Relaxed surfaces of PtCd (P4/mmm)

Miller indices refer to the conventional cell with roughly a = 3.0 Å, c = 3.8 Å. A slab's termination, or an adsorbate's site, needn't be the most stable one. Unless it was free, the lattice is the bulk crystal's, which may come from another functional.

A (101) slab (7 Cd and 7 Pt atoms), relaxed in r2SCAN:
14
Lattice="2.9777 0 0 0 4.8577 0 0 0 28.4958" pbc="T T F"
Cd 1.489 0.576 7.061
Pt 0 2.995 7.325
Pt 0 1.185 9.545
Cd 1.489 3.653 9.571
Cd 1.489 1.802 11.888
Pt 0 4.231 11.909
Pt 0 2.414 14.248
Cd 1.489 4.843 14.248
Pt 0 0.597 16.587
Cd 1.489 3.027 16.608
Cd 1.489 1.176 18.925
Pt 0 3.644 18.951
Pt 0 1.834 21.171
Cd 1.489 4.253 21.435

A (110) slab (7 Cd and 7 Pt atoms), relaxed in r2SCAN:
14
Lattice="3.838 0 0 0 4.211 0 0 0 27.0131" pbc="T T F"
Cd 1.919 0 7.006
Pt 0 2.106 7.396
Pt 0 0 9.254
Cd 1.919 2.106 9.332
Cd 1.919 0 11.389
Pt 0 2.106 11.404
Pt 0 0 13.507
Cd 1.919 2.106 13.507
Cd 1.919 0 15.624
Pt 0 2.106 15.609
Cd 1.919 2.106 17.681
Pt 0 0 17.76
Pt 0 2.106 19.618
Cd 1.919 0 20.007

A (100) slab (10 Cd and 10 Pt atoms), relaxed in r2SCAN:
20
Lattice="2.9777 0 0 0 7.6761 0 0 0 29.2683" pbc="T T F"
Pt 0 0 7.625
Cd 1.489 2.103 8.546
Cd 1.489 5.573 8.546
Pt 0 3.838 10.12
Pt 0 0 10.275
Cd 1.489 1.944 11.645
Cd 1.489 5.732 11.645
Pt 0 0 13.127
Pt 0 3.838 13.167
Cd 1.489 1.919 14.634
Cd 1.489 5.757 14.634
Pt 0 0 16.101
Pt 0 3.838 16.142
Cd 1.489 1.894 17.623
Cd 1.489 5.782 17.623
Pt 0 3.838 18.993
Pt 0 0 19.148
Cd 1.489 1.735 20.722
Cd 1.489 5.941 20.722
Pt 0 3.838 21.643

A (201) slab (22 Cd and 22 Pt atoms), relaxed in r2SCAN:
44
Lattice="2.9777 0 0 0 16.4668 0 0 0 29.6485" pbc="T T F"
Pt 0 16.019 7.525
Cd 1.489 13.729 7.599
Cd 1.489 5.845 7.89
Pt 0 11.712 8.733
Pt 0 3.676 8.767
Cd 1.489 1.335 9.055
Cd 1.489 9.415 9.068
Pt 0 7.203 9.868
Pt 0 15.359 10.07
Cd 1.489 13.066 10.667
Cd 1.489 4.914 10.75
Pt 0 2.494 11.334
Pt 0 10.673 11.361
Cd 1.489 0.22 12.029
Cd 1.489 8.374 11.994
Pt 0 14.331 12.74
Pt 0 6.074 12.81
Cd 1.489 11.975 13.41
Cd 1.489 3.724 13.451
Pt 0 9.646 14.101
Pt 0 1.417 14.158
Cd 1.489 7.33 14.824
Cd 1.489 15.564 14.824
Pt 0 5.015 15.547
Pt 0 13.244 15.49
Cd 1.489 2.686 16.239
Cd 1.489 10.936 16.197
Pt 0 8.587 16.839
Pt 0 0.329 16.909
Cd 1.489 14.44 17.619
Cd 1.489 6.287 17.654
Pt 0 3.988 18.288
Pt 0 12.166 18.315
Cd 1.489 9.747 18.899
Cd 1.489 1.595 18.982
Pt 0 15.768 19.579
Pt 0 7.458 19.78
Cd 1.489 5.245 20.581
Cd 1.489 13.325 20.593
Pt 0 2.949 20.915
Pt 0 10.985 20.882
Cd 1.489 8.815 21.758
Cd 1.489 0.932 22.049
Pt 0 15.108 22.123
